Relaxed structures: F-43m CdSe(100) on Pnnm OsP2(101)

2 cells of CdSe(100) on 1 of OsP2(101), with [001] along [10-1]; the film is strained by −3.5% and −3.9% in the plane and +5.2% along its normal. The learned potential PET-MAD placed the film on the substrate, for up to three pairs of terminations. DFT then relaxed up to 6 Å on each side of the interface, with the rest of the substrate held and the rest of the film rigid, and the same atoms of each slab alone.

The interface (16 Cd, 18 Os, 36 P and 16 Se atoms), relaxed in r2SCAN+rVV10:
86
Lattice="5.8719 0 0 0 5.8946 0 0 0 61.44" pbc="T T F"
P 5.146 3.721 6.869
P 2.208 5.129 6.864
Os 2.994 3.022 7.273
Os 0.06 5.828 7.275
P 3.725 0.76 7.381
P 0.787 2.197 7.38
P 3.655 3.693 9.301
P 0.72 5.153 9.302
Os 4.367 0.008 9.72
Os 1.428 2.942 9.718
P 2.166 0.752 10.111
P 5.098 2.198 10.112
P 2.19 3.696 11.81
P 5.126 5.146 11.81
Os 2.907 0 12.224
Os 5.843 2.947 12.224
P 0.689 0.748 12.637
P 3.625 2.199 12.637
P 0.727 3.696 14.35
P 3.663 5.146 14.35
Os 1.444 0 14.764
Os 4.38 2.947 14.764
P 5.098 0.748 15.177
P 2.162 2.199 15.177
P 5.136 3.696 16.89
P 2.2 5.146 16.89
Os 5.853 0 17.303
Os 2.917 2.947 17.303
P 3.634 0.748 17.717
P 0.698 2.199 17.717
P 3.672 3.696 19.43
P 0.736 5.146 19.43
Os 4.39 0 19.843
Os 1.454 2.947 19.843
P 2.171 0.748 20.256
P 5.107 2.199 20.256
P 2.209 3.696 21.97
P 5.145 5.146 21.97
Os 2.926 0 22.383
Os 5.862 2.947 22.383
P 0.708 0.748 22.796
P 3.644 2.199 22.796
P 0.729 3.706 24.502
P 3.662 5.145 24.524
Os 4.393 2.956 24.933
Os 1.458 5.891 24.924
P 5.103 0.75 25.312
P 2.174 2.194 25.297
P 5.012 3.736 27.152
P 2.068 5.132 27.188
Os 5.78 0.073 27.397
Os 2.813 2.926 27.415
P 0.668 2.213 27.679
P 3.557 0.78 27.788
Se 4.537 5.851 29.665
Cd 2.957 3.721 30.075
Cd 0.704 1.65 30.361
Se 1.881 5.669 31.78
Se 4.76 2.86 31.893
Cd 3.267 1.325 33.431
Cd 0.332 4.382 33.462
Se 1.788 2.835 35.052
Se 4.724 5.782 35.052
Cd 0.32 1.361 36.66
Cd 3.256 4.309 36.66
Se 4.724 2.835 38.268
Se 1.788 5.782 38.268
Cd 3.256 1.361 39.876
Cd 0.32 4.309 39.876
Se 1.788 2.835 41.484
Se 4.724 5.782 41.484
Cd 0.32 1.361 43.092
Cd 3.256 4.309 43.092
Se 4.724 2.835 44.7
Se 1.788 5.782 44.7
Cd 3.256 1.361 46.308
Cd 0.32 4.309 46.308
Se 1.788 2.835 47.916
Se 4.724 5.782 47.916
Cd 0.309 1.345 49.522
Cd 3.266 4.324 49.523
Se 4.728 2.837 51.134
Se 1.792 5.786 51.142
Cd 2.941 1.696 52.697
Cd 0.649 3.988 52.694
Se 1.755 2.804 54.59

The strained slab of F-43m CdSe(100) alone (16 Cd and 16 Se atoms), relaxed in r2SCAN+rVV10:
32
Lattice="5.8719 0 0 0 5.8946 0 0 0 40.32" pbc="T T F"
Se 4.654 5.754 7.054
Cd 3.425 4.702 8.949
Cd 5.704 1.091 8.951
Se 4.57 2.885 10.5
Se 1.64 5.837 10.508
Cd 3.116 1.406 12.124
Cd 0.203 4.322 12.119
Se 1.655 2.866 13.728
Se 4.591 5.813 13.728
Cd 0.187 1.393 15.336
Cd 3.123 4.34 15.336
Se 4.591 2.866 16.944
Se 1.655 5.813 16.944
Cd 3.123 1.393 18.552
Cd 0.187 4.34 18.552
Se 1.655 2.866 20.16
Se 4.591 5.813 20.16
Cd 0.187 1.393 21.767
Cd 3.123 4.34 21.767
Se 4.591 2.866 23.375
Se 1.655 5.813 23.375
Cd 3.123 1.393 24.983
Cd 0.187 4.34 24.983
Se 1.655 2.866 26.591
Se 4.591 5.813 26.591
Cd 0.177 1.377 28.198
Cd 3.133 4.355 28.198
Se 4.595 2.868 29.809
Se 1.659 5.817 29.818
Cd 2.809 1.727 31.372
Cd 0.517 4.02 31.37
Se 1.623 2.835 33.266

The interface (16 Cd, 18 Os, 36 P and 16 Se atoms), relaxed in r2SCAN+rVV10:
86
Lattice="5.8719 0 0 0 5.8946 0 0 0 60.48" pbc="T T F"
P 5.146 3.721 7.247
P 2.208 5.129 7.242
Os 2.994 3.022 7.651
Os 0.06 5.828 7.653
P 3.725 0.76 7.758
P 0.787 2.197 7.757
P 3.655 3.693 9.679
P 0.72 5.153 9.68
Os 4.367 0.008 10.098
Os 1.428 2.942 10.096
P 2.166 0.752 10.489
P 5.098 2.198 10.49
P 2.19 3.696 12.188
P 5.126 5.146 12.188
Os 2.907 0 12.602
Os 5.843 2.947 12.602
P 0.689 0.748 13.015
P 3.625 2.199 13.015
P 0.727 3.696 14.728
P 3.663 5.146 14.728
Os 1.444 0 15.141
Os 4.38 2.947 15.141
P 5.098 0.748 15.555
P 2.162 2.199 15.555
P 5.136 3.696 17.268
P 2.2 5.146 17.268
Os 5.853 0 17.681
Os 2.917 2.947 17.681
P 3.634 0.748 18.095
P 0.698 2.199 18.095
P 3.672 3.696 19.808
P 0.736 5.146 19.808
Os 4.39 0 20.221
Os 1.454 2.947 20.221
P 2.171 0.748 20.634
P 5.107 2.199 20.634
P 2.209 3.696 22.348
P 5.145 5.146 22.348
Os 2.926 0 22.761
Os 5.862 2.947 22.761
P 0.708 0.748 23.174
P 3.644 2.199 23.174
P 0.728 3.702 24.899
P 3.678 5.14 24.872
Os 4.397 2.96 25.278
Os 1.46 5.888 25.331
P 5.122 0.758 25.705
P 2.16 2.214 25.707
P 5.121 3.687 27.495
P 2.152 5.091 27.526
Os 2.942 2.868 27.739
Os 5.833 0.014 27.834
P 3.671 0.745 27.975
P 0.685 2.215 28.246
Cd 1.239 3.563 30.264
Se 3.623 2.52 30.516
Se 0.093 5.809 30.508
Cd 1.858 1.191 32.002
Cd 4.659 4.2 32.221
Se 0.372 2.68 33.718
Se 3.211 5.696 33.763
Cd 4.73 1.237 35.346
Cd 1.794 4.184 35.346
Se 3.262 2.711 36.953
Se 0.326 5.658 36.953
Cd 1.794 1.237 38.562
Cd 4.73 4.184 38.562
Se 0.326 2.711 40.169
Se 3.262 5.658 40.169
Cd 4.73 1.237 41.777
Cd 1.794 4.184 41.777
Se 3.262 2.711 43.385
Se 0.326 5.658 43.385
Cd 1.794 1.237 44.993
Cd 4.73 4.184 44.993
Se 0.326 2.711 46.601
Se 3.262 5.658 46.601
Cd 4.73 1.237 48.209
Cd 1.794 4.184 48.209
Se 3.267 2.697 49.807
Se 0.311 5.661 49.808
Cd 1.79 1.231 51.431
Cd 4.722 4.181 51.435
Se 0.578 2.96 53.067
Se 3.009 5.407 53.074
Cd 4.728 1.239 53.241

The strained slab of F-43m CdSe(100) alone (16 Cd and 16 Se atoms), relaxed in r2SCAN+rVV10:
32
Lattice="5.8719 0 0 0 5.8946 0 0 0 36" pbc="T T F"
Cd 1.798 4.188 6.538
Se 0.082 0.019 6.709
Se 3.521 2.465 6.703
Cd 1.805 1.241 8.343
Cd 4.738 4.185 8.345
Se 0.345 2.723 9.969
Se 3.262 5.653 9.968
Cd 4.74 1.239 11.567
Cd 1.805 4.186 11.567
Se 3.273 2.713 13.175
Se 0.337 5.66 13.175
Cd 1.805 1.239 14.783
Cd 4.74 4.186 14.783
Se 0.337 2.713 16.391
Se 3.273 5.66 16.391
Cd 4.74 1.239 17.999
Cd 1.805 4.186 17.999
Se 3.273 2.713 19.607
Se 0.337 5.66 19.607
Cd 1.805 1.239 21.215
Cd 4.74 4.186 21.215
Se 0.337 2.713 22.823
Se 3.273 5.66 22.823
Cd 4.74 1.239 24.431
Cd 1.805 4.186 24.431
Se 3.278 2.7 26.028
Se 0.321 5.663 26.029
Cd 1.8 1.233 27.653
Cd 4.733 4.183 27.656
Se 0.588 2.962 29.288
Se 3.019 5.409 29.295
Cd 4.738 1.241 29.462
